Relaxed structures from a DFT study of F at the Σ17 (530)[001] symmetric tilt grain boundary in bcc Mo

They can include metastable forms and reference structures, such as a clean host or a free molecule. Learned potentials proposed many of the starting structures, and made any amorphous part.

A periodic cell (1 F and 144 Mo atoms), relaxed in r2SCAN with the first 24 atoms held:
145
Lattice="9.4523 0 0 4.7262 9.186 0 0 0 26.3686" pbc="T T T"
Mo 3.284 4.9 0.523
Mo 6.435 4.9 0.523
Mo 9.585 4.9 0.523
Mo 4.811 7.105 0.649
Mo 7.962 7.105 0.649
Mo 11.112 7.105 0.649
Mo 2.116 0.154 1.606
Mo 5.267 0.154 1.606
Mo 8.418 0.154 1.606
Mo 3.649 2.293 1.946
Mo 6.8 2.293 1.946
Mo 9.951 2.293 1.946
Mo 6.012 6.886 24.422
Mo 9.163 6.886 24.422
Mo 12.314 6.886 24.422
Mo 4.479 4.747 24.763
Mo 7.63 4.747 24.763
Mo 10.781 4.747 24.763
Mo 2.448 2.512 25.72
Mo 5.598 2.512 25.72
Mo 8.749 2.512 25.72
Mo 0.921 0.307 25.845
Mo 4.072 0.307 25.845
Mo 7.223 0.307 25.845
Mo 5.048 4.436 2.573
Mo 8.2 4.438 2.574
Mo 11.35 4.438 2.574
Mo 3.484 6.632 3.032
Mo 6.634 6.631 3.031
Mo 9.785 6.632 3.032
Mo 5.149 8.75 3.635
Mo 8.3 8.748 3.634
Mo 11.45 8.749 3.636
Mo 1.996 1.765 4.167
Mo 5.147 1.764 4.168
Mo 8.297 1.764 4.165
Mo 3.546 3.908 4.688
Mo 6.697 3.907 4.692
Mo 9.846 3.908 4.687
Mo 5.118 6.064 5.217
Mo 8.268 6.066 5.222
Mo 11.419 6.066 5.221
Mo 6.705 8.214 5.769
Mo 9.855 8.217 5.777
Mo 13.004 8.218 5.775
Mo 3.557 1.196 6.298
Mo 6.705 1.198 6.3
Mo 9.855 1.199 6.299
Mo 1.972 3.36 6.854
Mo 5.125 3.358 6.856
Mo 8.271 3.359 6.853
Mo 3.548 5.515 7.38
Mo 6.7 5.516 7.378
Mo 9.85 5.516 7.383
Mo 5.135 7.661 7.913
Mo 8.291 7.665 7.928
Mo 11.438 7.67 7.927
Mo 1.988 0.633 8.438
Mo 5.137 0.646 8.467
Mo 8.28 0.648 8.458
Mo 3.527 2.789 8.993
Mo 6.691 2.795 8.999
Mo 9.842 2.791 8.995
Mo 5.099 4.986 9.526
Mo 8.262 4.986 9.536
Mo 11.403 5.003 9.525
Mo 6.766 7.093 10.104
Mo 9.923 7.107 10.127
Mo 13.067 7.108 10.113
Mo 0.455 0.091 10.523
Mo 3.634 0.101 10.563
Mo 6.772 0.121 10.578
Mo 1.886 2.269 11.086
Mo 5.032 2.277 11.224
Mo 8.176 2.256 11.24
Mo 3.395 4.412 11.576
Mo 6.555 4.409 11.571
Mo 9.707 4.38 11.602
Mo 5.444 6.669 12.46
Mo 8.612 6.659 12.549
Mo 11.73 6.687 12.494
Mo 6.996 8.695 12.61
Mo 13.269 8.853 12.627
Mo 10.11 8.878 12.654
F 1.518 1.508 13.184
Mo 7.724 4.326 13.739
Mo 4.596 4.362 13.716
Mo 6.188 2.062 13.811
Mo 10.877 4.406 13.767
Mo 3.366 2.206 13.9
Mo 9.061 2.174 14.092
Mo 5.689 9.023 14.779
Mo 8.923 9.03 14.812
Mo 12.043 9.043 14.774
Mo 4.22 6.93 15.146
Mo 10.522 6.901 15.144
Mo 7.376 6.909 15.162
Mo 2.81 4.758 15.818
Mo 5.972 4.776 15.808
Mo 9.103 4.786 15.812
Mo 4.398 2.578 16.245
Mo 7.504 2.575 16.289
Mo 10.67 2.596 16.279
Mo 2.711 0.448 16.829
Mo 5.88 0.438 16.849
Mo 9.013 0.442 16.848
Mo 5.872 7.447 17.368
Mo 9.021 7.441 17.386
Mo 12.177 7.44 17.377
Mo 4.334 5.29 17.91
Mo 7.482 5.293 17.918
Mo 10.631 5.296 17.913
Mo 9.066 3.122 18.444
Mo 2.759 3.118 18.451
Mo 5.918 3.123 18.458
Mo 1.173 0.965 18.987
Mo 4.321 0.969 18.986
Mo 7.474 0.962 19
Mo 4.323 7.987 19.518
Mo 7.47 7.992 19.515
Mo 10.624 7.989 19.517
Mo 5.909 5.835 20.07
Mo 9.057 5.827 20.073
Mo 12.209 5.829 20.069
Mo 4.332 3.658 20.592
Mo 7.479 3.659 20.597
Mo 10.633 3.657 20.598
Mo 9.049 1.502 21.145
Mo 2.748 1.5 21.15
Mo 5.897 1.498 21.154
Mo 5.9 8.527 21.681
Mo 9.05 8.528 21.679
Mo 12.201 8.525 21.683
Mo 4.356 6.377 22.204
Mo 7.507 6.378 22.202
Mo 10.658 6.378 22.203
Mo 2.786 4.176 22.73
Mo 5.937 4.176 22.73
Mo 9.09 4.173 22.733
Mo 1.12 2.053 23.34
Mo 4.268 2.053 23.338
Mo 7.421 2.052 23.338
Mo 7.412 9.04 23.794
Mo 10.562 9.039 23.795
Mo 13.714 9.042 23.792

A periodic cell (1 F and 144 Mo atoms), relaxed in r2SCAN with the first 24 atoms held:
145
Lattice="9.4523 0 0 4.7262 9.186 0 0 0 26.3686" pbc="T T T"
Mo 3.284 4.9 0.523
Mo 6.435 4.9 0.523
Mo 9.585 4.9 0.523
Mo 4.811 7.105 0.649
Mo 7.962 7.105 0.649
Mo 11.112 7.105 0.649
Mo 2.116 0.154 1.606
Mo 5.267 0.154 1.606
Mo 8.418 0.154 1.606
Mo 3.649 2.293 1.946
Mo 6.8 2.293 1.946
Mo 9.951 2.293 1.946
Mo 6.012 6.886 24.422
Mo 9.163 6.886 24.422
Mo 12.314 6.886 24.422
Mo 4.479 4.747 24.763
Mo 7.63 4.747 24.763
Mo 10.781 4.747 24.763
Mo 2.448 2.512 25.72
Mo 5.598 2.512 25.72
Mo 8.749 2.512 25.72
Mo 0.921 0.307 25.845
Mo 4.072 0.307 25.845
Mo 7.223 0.307 25.845
Mo 5.048 4.442 2.574
Mo 8.2 4.443 2.574
Mo 11.351 4.443 2.574
Mo 3.485 6.638 3.031
Mo 6.635 6.636 3.029
Mo 9.787 6.639 3.032
Mo 5.15 8.756 3.636
Mo 8.302 8.755 3.635
Mo 11.452 8.756 3.636
Mo 1.998 1.773 4.164
Mo 5.15 1.771 4.165
Mo 8.298 1.771 4.163
Mo 3.548 3.918 4.687
Mo 6.698 3.916 4.69
Mo 9.847 3.917 4.685
Mo 5.119 6.077 5.219
Mo 8.27 6.079 5.22
Mo 11.422 6.08 5.22
Mo 6.707 8.225 5.766
Mo 9.858 8.23 5.778
Mo 13.007 8.232 5.776
Mo 3.561 1.208 6.295
Mo 6.709 1.209 6.299
Mo 9.858 1.21 6.296
Mo 1.976 3.375 6.845
Mo 8.273 3.372 6.848
Mo 5.129 3.372 6.853
Mo 3.554 5.536 7.376
Mo 6.702 5.531 7.372
Mo 9.854 5.535 7.376
Mo 5.139 7.683 7.921
Mo 8.293 7.687 7.928
Mo 11.444 7.691 7.932
Mo 1.992 0.648 8.429
Mo 5.14 0.661 8.471
Mo 8.287 0.662 8.465
Mo 3.541 2.808 8.972
Mo 6.697 2.805 8.998
Mo 9.846 2.808 8.978
Mo 5.104 5.011 9.52
Mo 8.25 5.013 9.516
Mo 11.407 5.026 9.511
Mo 6.768 7.119 10.105
Mo 9.925 7.135 10.129
Mo 13.074 7.135 10.129
Mo 0.483 0.112 10.559
Mo 3.638 0.118 10.582
Mo 6.79 0.131 10.603
Mo 1.902 2.258 11.023
Mo 5.039 2.291 11.208
Mo 8.191 2.291 11.225
Mo 3.415 4.439 11.542
Mo 9.699 4.474 11.528
Mo 6.556 4.428 11.566
Mo 5.433 6.68 12.498
Mo 8.585 6.679 12.599
Mo 11.721 6.65 12.591
Mo 13.303 8.9 12.645
Mo 7.014 8.76 12.661
Mo 10.115 8.884 12.664
F 1.419 2.182 13.122
Mo 4.564 4.338 13.697
Mo 7.712 4.318 13.726
Mo 10.832 4.341 13.729
Mo 6.187 2.06 13.788
Mo 3.371 2.075 13.885
Mo 8.998 2.081 14.181
Mo 5.699 9.02 14.783
Mo 8.924 9.021 14.824
Mo 12.046 9.033 14.788
Mo 4.217 6.917 15.144
Mo 7.37 6.893 15.173
Mo 10.525 6.893 15.154
Mo 2.795 4.741 15.773
Mo 5.959 4.757 15.787
Mo 9.101 4.779 15.797
Mo 4.385 2.557 16.236
Mo 7.483 2.569 16.307
Mo 10.655 2.579 16.299
Mo 2.699 0.435 16.841
Mo 5.873 0.425 16.861
Mo 9.006 0.425 16.869
Mo 5.868 7.429 17.377
Mo 9.018 7.428 17.392
Mo 12.174 7.422 17.379
Mo 4.324 5.279 17.899
Mo 7.473 5.285 17.916
Mo 10.626 5.284 17.908
Mo 2.755 3.114 18.445
Mo 9.06 3.117 18.447
Mo 5.907 3.117 18.456
Mo 1.167 0.955 18.995
Mo 4.315 0.962 18.993
Mo 7.468 0.954 19.008
Mo 4.318 7.977 19.523
Mo 7.465 7.984 19.52
Mo 10.619 7.98 19.52
Mo 5.902 5.824 20.07
Mo 9.052 5.819 20.073
Mo 12.205 5.82 20.068
Mo 4.327 3.652 20.591
Mo 7.474 3.653 20.599
Mo 10.629 3.652 20.599
Mo 9.045 1.498 21.148
Mo 2.743 1.496 21.15
Mo 5.892 1.494 21.155
Mo 5.895 8.521 21.683
Mo 9.046 8.522 21.683
Mo 12.196 8.519 21.685
Mo 4.352 6.372 22.204
Mo 7.504 6.375 22.204
Mo 10.654 6.373 22.204
Mo 2.783 4.172 22.731
Mo 5.935 4.172 22.731
Mo 9.087 4.17 22.734
Mo 1.117 2.05 23.341
Mo 7.418 2.05 23.341
Mo 4.265 2.051 23.338
Mo 7.411 9.038 23.796
Mo 10.561 9.037 23.796
Mo 13.713 9.038 23.794

A periodic cell (1 F and 144 Mo atoms), relaxed in r2SCAN with the first 24 atoms held:
145
Lattice="9.4523 0 0 4.7262 9.186 0 0 0 26.3686" pbc="T T T"
Mo 3.284 4.9 0.523
Mo 6.435 4.9 0.523
Mo 9.585 4.9 0.523
Mo 4.811 7.105 0.649
Mo 7.962 7.105 0.649
Mo 11.112 7.105 0.649
Mo 2.116 0.154 1.606
Mo 5.267 0.154 1.606
Mo 8.418 0.154 1.606
Mo 3.649 2.293 1.946
Mo 6.8 2.293 1.946
Mo 9.951 2.293 1.946
Mo 6.012 6.886 24.422
Mo 9.163 6.886 24.422
Mo 12.314 6.886 24.422
Mo 4.479 4.747 24.763
Mo 7.63 4.747 24.763
Mo 10.781 4.747 24.763
Mo 2.448 2.512 25.72
Mo 5.598 2.512 25.72
Mo 8.749 2.512 25.72
Mo 0.921 0.307 25.845
Mo 4.072 0.307 25.845
Mo 7.223 0.307 25.845
Mo 5.05 4.43 2.575
Mo 8.202 4.43 2.574
Mo 11.35 4.428 2.573
Mo 3.487 6.625 3.032
Mo 6.639 6.623 3.031
Mo 9.79 6.625 3.032
Mo 5.148 8.738 3.635
Mo 8.299 8.736 3.632
Mo 11.45 8.739 3.634
Mo 5.146 1.748 4.167
Mo 1.994 1.75 4.171
Mo 8.295 1.751 4.17
Mo 3.545 3.892 4.692
Mo 6.694 3.89 4.693
Mo 9.845 3.892 4.69
Mo 8.267 6.048 5.221
Mo 11.418 6.046 5.217
Mo 5.115 6.051 5.219
Mo 6.704 8.196 5.773
Mo 9.855 8.197 5.775
Mo 13.007 8.201 5.777
Mo 3.553 1.174 6.293
Mo 6.707 1.176 6.302
Mo 9.856 1.176 6.307
Mo 5.11 3.336 6.846
Mo 1.965 3.332 6.86
Mo 8.271 3.332 6.856
Mo 3.548 5.49 7.376
Mo 6.697 5.488 7.379
Mo 9.849 5.489 7.382
Mo 5.141 7.634 7.916
Mo 8.291 7.636 7.919
Mo 11.444 7.629 7.906
Mo 1.999 0.618 8.459
Mo 5.133 0.62 8.46
Mo 8.3 0.625 8.474
Mo 3.533 2.756 8.994
Mo 6.658 2.758 9.008
Mo 9.823 2.764 9.018
Mo 5.082 4.955 9.521
Mo 8.237 4.952 9.514
Mo 11.393 4.959 9.515
Mo 6.775 7.076 10.118
Mo 9.93 7.062 10.132
Mo 13.076 7.061 10.117
Mo 6.79 0.015 10.509
Mo 5.281 9.182 10.521
Mo 3.675 0.035 10.559
Mo 1.999 2.262 11.2
Mo 7.82 2.298 11.281
Mo 4.935 2.196 11.359
Mo 9.665 4.459 11.54
Mo 3.366 4.408 11.568
Mo 6.507 4.418 11.584
F 9.576 1.512 12.131
Mo 8.635 6.662 12.624
Mo 11.77 6.677 12.597
Mo 10.272 8.896 12.648
Mo 5.482 6.639 12.685
Mo 13.408 8.697 12.685
Mo 7.129 8.786 12.677
Mo 4.516 4.3 13.731
Mo 7.677 4.305 13.737
Mo 10.816 4.275 13.7
Mo 2.901 2.14 14.008
Mo 6.028 2.168 14.032
Mo 9.158 2.135 14.238
Mo 5.813 9.117 14.79
Mo 8.947 9.126 14.76
Mo 12.085 9.126 14.758
Mo 10.543 6.955 15.144
Mo 4.245 6.944 15.165
Mo 7.402 6.95 15.167
Mo 2.786 4.821 15.774
Mo 5.947 4.825 15.782
Mo 9.097 4.844 15.793
Mo 4.351 2.62 16.283
Mo 7.512 2.619 16.304
Mo 10.655 2.621 16.293
Mo 2.739 0.474 16.848
Mo 5.885 0.474 16.836
Mo 9.033 0.457 16.867
Mo 5.883 7.479 17.376
Mo 9.034 7.485 17.374
Mo 12.182 7.481 17.366
Mo 4.328 5.326 17.904
Mo 7.478 5.325 17.908
Mo 10.631 5.325 17.903
Mo 5.904 3.157 18.445
Mo 2.76 3.158 18.452
Mo 9.058 3.159 18.45
Mo 1.173 0.996 18.997
Mo 4.323 0.993 18.996
Mo 7.47 0.992 19
Mo 4.322 8.011 19.524
Mo 7.475 8.015 19.517
Mo 10.625 8.014 19.514
Mo 5.907 5.854 20.068
Mo 9.058 5.854 20.069
Mo 12.209 5.856 20.067
Mo 4.329 3.682 20.592
Mo 7.478 3.681 20.599
Mo 10.633 3.683 20.599
Mo 2.747 1.519 21.154
Mo 5.896 1.52 21.151
Mo 9.048 1.522 21.151
Mo 5.897 8.543 21.684
Mo 9.049 8.543 21.683
Mo 12.199 8.542 21.684
Mo 4.356 6.39 22.204
Mo 7.506 6.392 22.204
Mo 10.658 6.392 22.205
Mo 2.784 4.188 22.728
Mo 5.936 4.187 22.729
Mo 9.086 4.188 22.729
Mo 1.114 2.062 23.341
Mo 4.266 2.062 23.336
Mo 7.417 2.062 23.34
Mo 7.411 9.048 23.796
Mo 10.561 9.048 23.795
Mo 13.713 9.049 23.794

A periodic cell (1 F and 144 Mo atoms), relaxed in r2SCAN with the first 24 atoms held:
145
Lattice="9.4523 0 0 4.7262 9.186 0 0 0 26.3686" pbc="T T T"
Mo 3.284 4.9 0.523
Mo 6.435 4.9 0.523
Mo 9.585 4.9 0.523
Mo 4.811 7.105 0.649
Mo 7.962 7.105 0.649
Mo 11.112 7.105 0.649
Mo 2.116 0.154 1.606
Mo 5.267 0.154 1.606
Mo 8.418 0.154 1.606
Mo 3.649 2.293 1.946
Mo 6.8 2.293 1.946
Mo 9.951 2.293 1.946
Mo 6.012 6.886 24.422
Mo 9.163 6.886 24.422
Mo 12.314 6.886 24.422
Mo 4.479 4.747 24.763
Mo 7.63 4.747 24.763
Mo 10.781 4.747 24.763
Mo 2.448 2.512 25.72
Mo 5.598 2.512 25.72
Mo 8.749 2.512 25.72
Mo 0.921 0.307 25.845
Mo 4.072 0.307 25.845
Mo 7.223 0.307 25.845
Mo 5.039 4.447 2.572
Mo 8.191 4.446 2.573
Mo 11.341 4.448 2.572
Mo 3.47 6.646 3.031
Mo 6.621 6.642 3.029
Mo 9.772 6.645 3.029
Mo 5.136 8.763 3.639
Mo 8.285 8.763 3.636
Mo 11.436 8.764 3.636
Mo 1.979 1.783 4.164
Mo 5.129 1.782 4.164
Mo 8.282 1.778 4.163
Mo 3.527 3.93 4.686
Mo 6.676 3.928 4.686
Mo 9.827 3.927 4.684
Mo 5.094 6.09 5.217
Mo 8.244 6.091 5.218
Mo 11.398 6.09 5.218
Mo 6.678 8.245 5.767
Mo 9.835 8.245 5.771
Mo 12.984 8.244 5.779
Mo 3.527 1.226 6.297
Mo 6.679 1.226 6.302
Mo 9.829 1.225 6.298
Mo 1.94 3.385 6.846
Mo 8.243 3.383 6.841
Mo 5.092 3.392 6.85
Mo 6.661 5.549 7.369
Mo 9.815 5.543 7.361
Mo 3.513 5.551 7.374
Mo 5.083 7.704 7.93
Mo 8.252 7.71 7.915
Mo 11.392 7.703 7.931
Mo 1.939 0.685 8.458
Mo 5.092 0.7 8.454
Mo 8.247 0.691 8.465
Mo 3.493 2.838 8.98
Mo 6.645 2.838 8.996
Mo 9.792 2.827 8.988
Mo 5.065 5.025 9.532
Mo 8.21 5.009 9.502
Mo 11.364 5.008 9.503
Mo 9.865 7.171 10.016
Mo 6.709 7.154 10.075
Mo 13.004 7.153 10.139
Mo 0.427 0.149 10.584
Mo 3.57 0.193 10.564
Mo 6.745 0.183 10.555
Mo 1.834 2.302 11.205
Mo 4.996 2.292 11.223
Mo 8.147 2.328 11.246
Mo 3.371 4.434 11.546
Mo 6.517 4.43 11.597
Mo 9.624 4.396 11.591
Mo 8.171 6.698 12.205
F 10.325 6.83 12.239
Mo 5.371 6.652 12.526
Mo 6.891 8.91 12.627
Mo 10.045 8.937 12.636
Mo 13.202 8.906 12.65
Mo 12.222 6.454 13.183
Mo 4.624 4.246 13.704
Mo 10.951 4.153 13.718
Mo 7.807 4.336 13.725
Mo 3.102 2.053 13.772
Mo 6.209 2.041 13.854
Mo 9.359 2.071 13.898
Mo 5.785 9.029 14.808
Mo 8.949 9.002 14.795
Mo 12.088 9.056 14.828
Mo 7.426 6.865 15.123
Mo 4.317 6.885 15.244
Mo 10.597 6.877 15.295
Mo 2.865 4.702 15.793
Mo 6.016 4.717 15.777
Mo 9.171 4.713 15.806
Mo 4.416 2.534 16.243
Mo 7.576 2.55 16.248
Mo 10.723 2.525 16.261
Mo 2.759 0.413 16.839
Mo 5.901 0.432 16.86
Mo 9.057 0.42 16.862
Mo 5.927 7.398 17.385
Mo 9.065 7.397 17.388
Mo 12.21 7.401 17.392
Mo 4.372 5.249 17.913
Mo 10.673 5.238 17.929
Mo 7.52 5.252 17.907
Mo 2.795 3.087 18.445
Mo 5.944 3.096 18.439
Mo 9.093 3.091 18.451
Mo 1.204 0.938 18.994
Mo 4.351 0.939 18.993
Mo 7.504 0.938 18.994
Mo 4.355 7.964 19.525
Mo 7.502 7.96 19.512
Mo 10.649 7.963 19.525
Mo 5.932 5.796 20.076
Mo 9.082 5.798 20.077
Mo 12.235 5.801 20.074
Mo 4.352 3.634 20.596
Mo 7.501 3.635 20.598
Mo 10.654 3.631 20.602
Mo 2.767 1.48 21.148
Mo 5.916 1.484 21.148
Mo 9.067 1.483 21.151
Mo 5.915 8.507 21.681
Mo 9.067 8.508 21.684
Mo 12.217 8.508 21.684
Mo 4.37 6.361 22.206
Mo 7.521 6.365 22.204
Mo 10.671 6.362 22.206
Mo 2.797 4.16 22.735
Mo 5.948 4.16 22.735
Mo 9.098 4.16 22.736
Mo 1.131 2.04 23.34
Mo 4.282 2.042 23.34
Mo 7.433 2.041 23.341
Mo 7.42 9.031 23.795
Mo 10.571 9.032 23.794
Mo 13.722 9.031 23.795

A periodic cell (1 F and 144 Mo atoms), relaxed in r2SCAN with the first 24 atoms held:
145
Lattice="9.4523 0 0 4.7262 9.186 0 0 0 26.3686" pbc="T T T"
Mo 3.284 4.9 0.523
Mo 6.435 4.9 0.523
Mo 9.585 4.9 0.523
Mo 4.811 7.105 0.649
Mo 7.962 7.105 0.649
Mo 11.112 7.105 0.649
Mo 2.116 0.154 1.606
Mo 5.267 0.154 1.606
Mo 8.418 0.154 1.606
Mo 3.649 2.293 1.946
Mo 6.8 2.293 1.946
Mo 9.951 2.293 1.946
Mo 6.012 6.886 24.422
Mo 9.163 6.886 24.422
Mo 12.314 6.886 24.422
Mo 4.479 4.747 24.763
Mo 7.63 4.747 24.763
Mo 10.781 4.747 24.763
Mo 2.448 2.512 25.72
Mo 5.598 2.512 25.72
Mo 8.749 2.512 25.72
Mo 0.921 0.307 25.845
Mo 4.072 0.307 25.845
Mo 7.223 0.307 25.845
Mo 5.052 4.429 2.574
Mo 8.204 4.429 2.573
Mo 11.352 4.427 2.572
Mo 3.489 6.623 3.029
Mo 6.642 6.621 3.03
Mo 9.793 6.623 3.03
Mo 5.152 8.736 3.633
Mo 8.304 8.733 3.629
Mo 11.453 8.737 3.63
Mo 5.151 1.749 4.166
Mo 1.999 1.751 4.17
Mo 8.3 1.75 4.169
Mo 3.551 3.893 4.69
Mo 6.7 3.89 4.693
Mo 9.85 3.891 4.688
Mo 5.123 6.05 5.219
Mo 8.272 6.046 5.22
Mo 11.424 6.045 5.216
Mo 6.71 8.194 5.766
Mo 9.86 8.195 5.771
Mo 13.013 8.199 5.771
Mo 3.562 1.173 6.287
Mo 6.713 1.176 6.294
Mo 9.864 1.175 6.3
Mo 5.124 3.338 6.847
Mo 1.976 3.335 6.854
Mo 8.278 3.334 6.858
Mo 3.556 5.492 7.376
Mo 6.704 5.49 7.38
Mo 9.856 5.487 7.38
Mo 5.147 7.632 7.917
Mo 8.297 7.63 7.918
Mo 11.45 7.629 7.906
Mo 2.005 0.608 8.438
Mo 5.145 0.616 8.45
Mo 8.307 0.618 8.458
Mo 3.556 2.761 8.973
Mo 6.678 2.751 9.004
Mo 9.839 2.754 9.002
Mo 5.101 4.944 9.537
Mo 8.25 4.944 9.538
Mo 11.401 4.962 9.524
Mo 3.634 7.059 10.113
Mo 6.782 7.07 10.126
Mo 9.933 7.07 10.114
Mo 0.533 0.017 10.534
Mo 3.673 0.041 10.549
Mo 6.797 0.025 10.521
Mo 2.079 2.176 11.108
Mo 4.994 2.204 11.344
Mo 7.909 2.186 11.251
Mo 9.702 4.459 11.536
Mo 3.385 4.396 11.58
Mo 6.534 4.403 11.605
F 9.751 2.386 12.256
Mo 11.781 6.68 12.545
Mo 8.638 6.648 12.556
Mo 5.486 6.659 12.619
Mo 13.352 8.8 12.632
Mo 7.06 8.852 12.648
Mo 10.235 8.875 12.643
Mo 4.516 4.31 13.737
Mo 7.655 4.34 13.776
Mo 10.812 4.386 13.789
Mo 2.905 2.156 14.036
Mo 6.032 2.165 14.02
Mo 9.115 2.078 14.283
Mo 8.917 9.121 14.743
Mo 5.767 9.117 14.755
Mo 12.066 9.118 14.75
Mo 10.529 6.957 15.146
Mo 4.233 6.954 15.162
Mo 7.381 6.967 15.155
Mo 2.791 4.824 15.797
Mo 5.934 4.826 15.793
Mo 9.086 4.837 15.815
Mo 4.343 2.612 16.28
Mo 7.49 2.618 16.32
Mo 10.647 2.615 16.301
Mo 2.72 0.47 16.842
Mo 5.87 0.472 16.836
Mo 9.017 0.453 16.877
Mo 5.871 7.483 17.372
Mo 9.021 7.487 17.372
Mo 12.172 7.481 17.371
Mo 4.32 5.325 17.916
Mo 7.466 5.329 17.915
Mo 10.62 5.326 17.914
Mo 2.75 3.154 18.453
Mo 5.893 3.156 18.451
Mo 9.048 3.155 18.458
Mo 1.162 0.992 19.001
Mo 4.313 0.992 18.999
Mo 7.459 0.99 19.007
Mo 4.314 8.01 19.528
Mo 7.464 8.016 19.518
Mo 10.615 8.015 19.515
Mo 5.9 5.856 20.069
Mo 9.05 5.855 20.072
Mo 12.202 5.855 20.071
Mo 4.324 3.679 20.597
Mo 7.472 3.681 20.602
Mo 10.627 3.681 20.603
Mo 2.741 1.519 21.156
Mo 5.889 1.518 21.155
Mo 9.041 1.52 21.154
Mo 5.892 8.542 21.685
Mo 9.043 8.542 21.684
Mo 12.193 8.541 21.686
Mo 4.351 6.39 22.207
Mo 7.502 6.393 22.206
Mo 10.653 6.393 22.206
Mo 2.781 4.188 22.73
Mo 5.933 4.188 22.729
Mo 9.083 4.188 22.73
Mo 1.111 2.061 23.343
Mo 4.262 2.061 23.338
Mo 7.413 2.062 23.341
Mo 7.408 9.048 23.797
Mo 10.558 9.048 23.797
Mo 13.71 9.048 23.796

A periodic cell (1 F and 143 Mo atoms), relaxed in r2SCAN with the first 24 atoms held:
144
Lattice="9.4523 0 0 4.7262 9.186 0 0 0 26.3686" pbc="T T T"
Mo 3.284 4.9 0.523
Mo 6.435 4.9 0.523
Mo 9.585 4.9 0.523
Mo 4.811 7.105 0.649
Mo 7.962 7.105 0.649
Mo 11.112 7.105 0.649
Mo 2.116 0.154 1.606
Mo 5.267 0.154 1.606
Mo 8.418 0.154 1.606
Mo 3.649 2.293 1.946
Mo 6.8 2.293 1.946
Mo 9.951 2.293 1.946
Mo 6.012 6.886 24.422
Mo 9.163 6.886 24.422
Mo 12.314 6.886 24.422
Mo 4.479 4.747 24.763
Mo 7.63 4.747 24.763
Mo 10.781 4.747 24.763
Mo 2.448 2.512 25.72
Mo 5.598 2.512 25.72
Mo 8.749 2.512 25.72
Mo 0.921 0.307 25.845
Mo 4.072 0.307 25.845
Mo 7.223 0.307 25.845
Mo 5.043 4.435 2.585
Mo 8.194 4.433 2.585
Mo 11.345 4.436 2.585
Mo 6.628 6.627 3.05
Mo 9.778 6.627 3.048
Mo 3.475 6.626 3.051
Mo 5.133 8.74 3.646
Mo 8.287 8.744 3.651
Mo 11.436 8.743 3.653
Mo 1.977 1.752 4.182
Mo 5.129 1.753 4.187
Mo 8.28 1.751 4.189
Mo 3.525 3.893 4.709
Mo 6.676 3.89 4.707
Mo 9.826 3.896 4.71
Mo 5.094 6.052 5.245
Mo 8.245 6.051 5.24
Mo 11.395 6.056 5.249
Mo 6.677 8.207 5.802
Mo 9.832 8.203 5.802
Mo 12.978 8.205 5.81
Mo 3.527 1.179 6.334
Mo 6.673 1.176 6.342
Mo 9.823 1.181 6.323
Mo 1.935 3.329 6.879
Mo 5.091 3.331 6.889
Mo 8.241 3.329 6.887
Mo 3.515 5.494 7.41
Mo 6.663 5.487 7.4
Mo 9.818 5.497 7.409
Mo 8.253 7.636 7.937
Mo 5.096 7.642 7.952
Mo 11.401 7.652 7.98
Mo 1.948 0.623 8.501
Mo 5.107 0.609 8.527
Mo 8.235 0.618 8.529
Mo 3.497 2.763 9.04
Mo 9.789 2.754 9.037
Mo 6.632 2.739 9.059
Mo 8.209 4.958 9.537
Mo 11.357 4.952 9.544
Mo 5.054 4.968 9.55
Mo 6.723 7.065 10.133
Mo 9.885 7.079 10.192
Mo 13.01 7.101 10.166
Mo 3.558 0.052 10.548
Mo 0.439 0.073 10.578
Mo 11.428 9.179 10.744
Mo 1.811 2.229 11.31
Mo 8.133 2.201 11.296
Mo 4.974 2.267 11.256
Mo 3.346 4.401 11.575
Mo 6.514 4.37 11.578
Mo 9.647 4.382 11.59
Mo 8.621 6.651 12.504
F 5.489 0.587 12.613
Mo 5.467 6.598 12.597
Mo 6.993 8.809 12.615
Mo 11.767 6.658 12.72
Mo 13.407 8.79 12.681
Mo 4.536 4.285 13.723
Mo 7.711 4.312 13.726
Mo 10.855 4.307 13.708
Mo 9.262 2.135 13.926
Mo 2.916 2.116 13.969
Mo 6.084 2.177 14.009
Mo 9.045 9.052 14.54
Mo 5.839 9.115 14.748
Mo 12.179 9.107 14.775
Mo 7.464 6.982 15.105
Mo 10.585 6.952 15.098
Mo 4.292 6.936 15.151
Mo 2.83 4.813 15.768
Mo 5.985 4.825 15.756
Mo 9.135 4.799 15.764
Mo 4.41 2.59 16.221
Mo 7.546 2.612 16.238
Mo 10.704 2.6 16.242
Mo 2.799 0.464 16.757
Mo 5.914 0.454 16.77
Mo 9.078 0.468 16.807
Mo 5.929 7.475 17.339
Mo 9.074 7.484 17.308
Mo 12.223 7.469 17.358
Mo 4.368 5.312 17.884
Mo 7.518 5.319 17.872
Mo 10.667 5.319 17.877
Mo 2.792 3.142 18.406
Mo 5.941 3.143 18.405
Mo 9.095 3.142 18.42
Mo 4.359 0.986 18.945
Mo 1.21 0.99 18.966
Mo 7.505 0.99 18.956
Mo 4.354 8.014 19.488
Mo 7.507 8.014 19.477
Mo 10.651 8.009 19.487
Mo 5.935 5.846 20.043
Mo 12.236 5.845 20.047
Mo 9.085 5.852 20.037
Mo 4.354 3.672 20.573
Mo 7.506 3.676 20.572
Mo 10.657 3.678 20.571
Mo 2.768 1.518 21.119
Mo 5.919 1.518 21.122
Mo 9.07 1.516 21.129
Mo 5.92 8.538 21.662
Mo 9.069 8.54 21.658
Mo 12.219 8.541 21.66
Mo 4.371 6.389 22.186
Mo 7.523 6.39 22.185
Mo 10.673 6.389 22.188
Mo 2.797 4.185 22.717
Mo 5.947 4.186 22.717
Mo 9.097 4.188 22.716
Mo 1.128 2.059 23.322
Mo 4.28 2.059 23.323
Mo 7.431 2.06 23.326
Mo 13.722 9.049 23.783
Mo 7.421 9.051 23.778
Mo 10.571 9.05 23.78
